Relaxed crystal structures

La4NiSb4 (Immm), relaxed in r2SCAN:
{"group": "Immm", "cell": {"a": 9.318, "b": 9.327, "c": 13.107}, "sites": [["La", "4e", 0.2661, 0, 0], ["La", "4f", 0.2496, 0.5, 0], ["La", "8l", 0, 0.2569, 0.2523], ["Sb", "4g", 0, 0.2366, 0], ["Sb", "4h", 0, 0.2403, 0.5], ["Sb", "8m", 0.2368, 0, 0.2474], ["Ni", "4i", 0, 0, 0.1229]]}

La8Ni2Sb5 (I-4), relaxed in r2SCAN:
{"group": "I-4", "cell": {"a": 9.549, "c": 10.131}, "sites": [["Ni", "4e", 0, 0, 0.1095], ["Sb", "2d", 0, 0.5, 0.75], ["Sb", "8g", 0.3818, 0.756, 0.8743], ["La", "8g", 0.075, 0.8195, 0.6892], ["La", "8g", 0.292, 0.0697, 0.9507]]}

La8Ni2Sb5 (P1), no spin, relaxed in r2SCAN:
{"group": "P1", "cell": {"a": 8.366, "b": 8.453, "c": 8.356, "alpha": 106.47, "beta": 69.68, "gamma": 69.44}, "sites": [["La", "1a", 0.0102, 0.8976, 0.2249], ["La", "1a", 0.075, 0.82, 0.69], ["La", "1a", 0.1379, 0.2057, 0.9623], ["La", "1a", 0.456, 0.3373, 0.5281], ["La", "1a", 0.5375, 0.5025, 0.0895], ["La", "1a", 0.543, 0.9899, 0.0669], ["La", "1a", 0.6978, 0.7003, 0.4328], ["La", "1a", 0.9072, 0.3372, 0.6002], ["Ni", "1a", 0.7906, 0.2581, 0.2486], ["Ni", "1a", 0.8082, 0.1526, 0.9498], ["Sb", "1a", 0.1669, 0.4666, 0.3216], ["Sb", "1a", 0.3114, 0.9708, 0.4441], ["Sb", "1a", 0.4229, 0.7181, 0.8277], ["Sb", "1a", 0.6681, 0.0975, 0.7076], ["Sb", "1a", 0.9299, 0.6057, 0.9513]]}

La8Ni2Sb5 (P1), relaxed in r2SCAN:
{"group": "P1", "cell": {"a": 8.366, "b": 8.453, "c": 8.355, "alpha": 106.49, "beta": 69.68, "gamma": 69.44}, "sites": [["La", "1a", 0.0102, 0.8976, 0.2249], ["La", "1a", 0.0749, 0.82, 0.6902], ["La", "1a", 0.1384, 0.2054, 0.9619], ["La", "1a", 0.4559, 0.3371, 0.5282], ["La", "1a", 0.5378, 0.5021, 0.0893], ["La", "1a", 0.5431, 0.9896, 0.0669], ["La", "1a", 0.698, 0.6998, 0.4326], ["La", "1a", 0.9074, 0.337, 0.6001], ["Ni", "1a", 0.7908, 0.258, 0.2487], ["Ni", "1a", 0.8083, 0.1524, 0.95], ["Sb", "1a", 0.1671, 0.4664, 0.3215], ["Sb", "1a", 0.3115, 0.9705, 0.4441], ["Sb", "1a", 0.423, 0.7179, 0.8276], ["Sb", "1a", 0.6682, 0.0973, 0.7076], ["Sb", "1a", 0.9299, 0.6054, 0.9513]]}

La10Ni2Sb5 (Amm2), no spin, relaxed in r2SCAN:
{"group": "Amm2", "cell": {"a": 6.823, "b": 16.915, "c": 9.409}, "sites": [["La", "2a", 0, 0, 0], ["La", "2b", 0.5, 0, 0.4097], ["La", "4d", 0, 0.12, 0.5346], ["La", "4e", 0.5, 0.1207, 0.8027], ["La", "8f", 0.2671, 0.1738, 0.1767], ["Ni", "4d", 0, 0.0658, 0.2889], ["Sb", "2b", 0.5, 0, 0.0647], ["Sb", "4d", 0, 0.1848, 0.8664], ["Sb", "4e", 0.5, 0.1867, 0.4841]]}

Mn7Ni2Sb8 (Cm), relaxed in r2SCAN:
{"group": "Cm", "cell": {"a": 11.455, "b": 8.33, "c": 9.164, "beta": 128.3}, "sites": [["Ni", "2a", 0.0015, 0, 0.988], ["Ni", "2a", 0.9222, 0, 0.6471], ["Mn", "2a", 0.2426, 0, -0.0198], ["Mn", "2a", 0.4903, 0, -0.0199], ["Mn", "2a", 0.7536, 0, -0.0199], ["Mn", "4b", 0.2472, 0.247, 0.4821], ["Mn", "4b", 0.4937, 0.254, 0.4771], ["Sb", "2a", 0.2824, 0, 0.3084], ["Sb", "2a", 0.7806, 0, 0.3], ["Sb", "4b", 0.0391, 0.2543, 0.8292], ["Sb", "2a", 0.6986, 0, 0.6456], ["Sb", "2a", 0.204, 0, 0.6473], ["Sb", "4b", 0.9608, 0.2434, 0.1408]]}
